Relaxed point defects in PrTeI (Pmmn)

Each is one defect in a periodic cell, named by the atoms that it adds and removes. Nearby atoms may have rearranged, and its site needn't be the most stable one. Unless it was free, the lattice is the bulk crystal's, which may come from another functional.

One interstitial Li atom (I16LiPr16Te16, charge +1), relaxed in r2SCAN+rVV10:
49
Lattice="0 -12.6212 0 9.0717 -6.3106 -8.7512 9.0717 -6.3106 8.7512" pbc="T T T"
Pr 10.182 -11.023 -7.569
Pr 10.175 -17.387 -7.542
I 12.476 -11.256 -5.353
I 7.968 -17.384 -5.313
I 12.482 -17.147 -5.346
I 7.988 -11.065 -5.318
I 5.699 -14.199 -3.514
I 10.261 -14.201 -3.465
I 5.704 -7.913 -3.485
I 10.247 -7.881 -3.48
Pr 3.4 -14.205 -1.362
Pr 3.398 -7.9 -1.364
Pr 7.935 -14.217 -1.302
Pr 7.974 -7.906 -1.302
Pr 12.476 -20.529 -1.245
Pr 12.471 -14.219 -1.166
Te 16.992 -23.671 -1.004
Te 7.97 -17.372 -1.032
Te 12.478 -17.371 -0.975
Te 16.981 -17.367 -1.02
Te 3.387 -11.054 -1.018
Te 7.967 -11.059 -1.029
Te 12.473 -11.065 -0.974
Te 3.401 -4.743 -1.043
Te 5.65 -14.212 0.937
Te 14.75 -20.524 0.999
Te 10.158 -14.219 0.996
Te 14.778 -14.213 1.002
Te 1.167 -7.897 0.977
Te 5.645 -7.901 0.96
Te 10.19 -7.907 0.99
Te 1.159 -1.584 0.951
Pr 5.702 -11.082 1.18
Pr 5.701 -4.72 1.172
Pr 10.205 -17.377 1.283
Pr 14.744 -17.371 1.287
Pr 10.203 -11.059 1.281
Pr 14.736 -11.052 1.286
Li 3.404 -7.891 3.016
I 7.89 -17.39 3.428
I 7.89 -11.072 3.434
I 12.468 -17.359 3.464
I 12.466 -11.075 3.466
I 5.646 -14.234 5.276
I 10.161 -14.215 5.269
I 5.627 -7.88 5.303
I 10.168 -7.908 5.25
Pr 7.905 -14.21 7.469
Pr 7.941 -7.896 7.472

One interstitial Li atom (I16LiPr16Te16, charge -1), relaxed in r2SCAN+rVV10:
49
Lattice="0 -12.6212 0 9.0717 -6.3106 -8.7512 9.0717 -6.3106 8.7512" pbc="T T T"
Pr 10.119 -17.403 -7.701
Pr 10.116 -11.049 -7.706
I 7.959 -17.386 -5.401
I 12.434 -17.204 -5.399
I 12.434 -11.262 -5.405
I 7.955 -11.091 -5.407
I 5.694 -14.235 -3.445
I 10.266 -14.207 -3.443
I 5.712 -7.923 -3.44
I 10.229 -7.917 -3.445
Pr 3.427 -7.925 -1.268
Te 16.914 -23.699 -1.157
Pr 12.531 -20.543 -1.236
Te 16.915 -17.386 -1.164
Pr 3.426 -14.236 -1.228
Pr 7.957 -14.241 -1.248
Pr 12.545 -14.23 -1.16
Pr 7.985 -7.929 -1.241
Te 7.934 -17.393 -1.078
Te 12.421 -17.381 -1.07
Te 3.372 -11.079 -1.133
Te 7.937 -11.081 -1.073
Te 12.424 -11.078 -1.062
Te 3.374 -4.772 -1.133
Te 14.776 -20.534 1.04
Te 5.721 -14.235 1.022
Te 10.211 -14.228 1.011
Te 5.687 -7.924 1.034
Te 10.233 -7.917 1.015
Pr 14.731 -17.379 1.146
Te 14.811 -14.223 1.051
Pr 5.63 -11.103 1.119
Te 1.211 -7.916 1.053
Pr 5.629 -4.747 1.123
Te 1.225 -1.605 1.073
Pr 10.184 -17.383 1.215
Pr 10.186 -11.067 1.22
Pr 14.732 -11.064 1.155
Li 3.386 -7.927 3.073
I 7.884 -17.404 3.37
I 12.482 -17.385 3.379
I 7.881 -11.09 3.37
I 12.482 -11.083 3.387
I 5.681 -14.233 5.3
I 10.205 -14.23 5.306
I 5.666 -7.913 5.311
I 10.224 -7.918 5.304
Pr 7.981 -14.232 7.549
Pr 8.034 -7.92 7.568

One interstitial Li atom (I16LiPr16Te16, atomic moments summing to 0.4 μB), relaxed in r2SCAN+rVV10:
49
Lattice="0 -12.6212 0 9.0717 -6.3106 -8.7512 9.0717 -6.3106 8.7512" pbc="T T T"
Pr 10.144 -17.382 -7.642
Pr 10.142 -11.027 -7.649
I 12.46 -17.157 -5.377
I 12.456 -11.266 -5.382
I 7.986 -11.072 -5.35
I 7.981 -17.377 -5.349
I 5.696 -14.208 -3.47
I 5.709 -7.908 -3.462
I 10.271 -14.203 -3.434
I 10.249 -7.887 -3.449
Pr 3.4 -14.212 -1.302
Pr 7.943 -14.215 -1.271
Pr 3.403 -7.902 -1.325
Pr 7.978 -7.905 -1.274
Pr 12.505 -20.528 -1.217
Te 16.928 -23.675 -1.085
Te 16.925 -17.366 -1.09
Pr 12.511 -14.217 -1.143
Te 3.388 -11.055 -1.091
Te 3.388 -4.748 -1.093
Te 7.957 -17.37 -1.048
Te 12.455 -17.368 -0.996
Te 7.958 -11.057 -1.048
Te 12.453 -11.064 -0.996
Te 14.76 -20.523 1.05
Te 5.671 -14.212 0.971
Te 10.174 -14.214 1.012
Te 1.204 -7.895 1.018
Te 5.658 -7.902 0.987
Te 10.196 -7.904 1.01
Te 1.217 -1.585 1.03
Te 14.789 -14.212 1.061
Pr 5.662 -11.081 1.145
Pr 5.66 -4.722 1.147
Pr 14.744 -17.37 1.24
Pr 14.742 -11.053 1.24
Pr 10.192 -17.37 1.263
Pr 10.191 -11.054 1.264
Li 3.423 -7.901 3.042
I 7.871 -17.388 3.399
I 12.47 -17.36 3.435
I 7.871 -11.071 3.4
I 12.47 -11.063 3.435
I 5.661 -14.218 5.314
I 10.164 -14.205 5.293
I 5.649 -7.898 5.332
I 10.175 -7.895 5.286
Pr 7.941 -14.212 7.537
Pr 7.989 -7.9 7.558
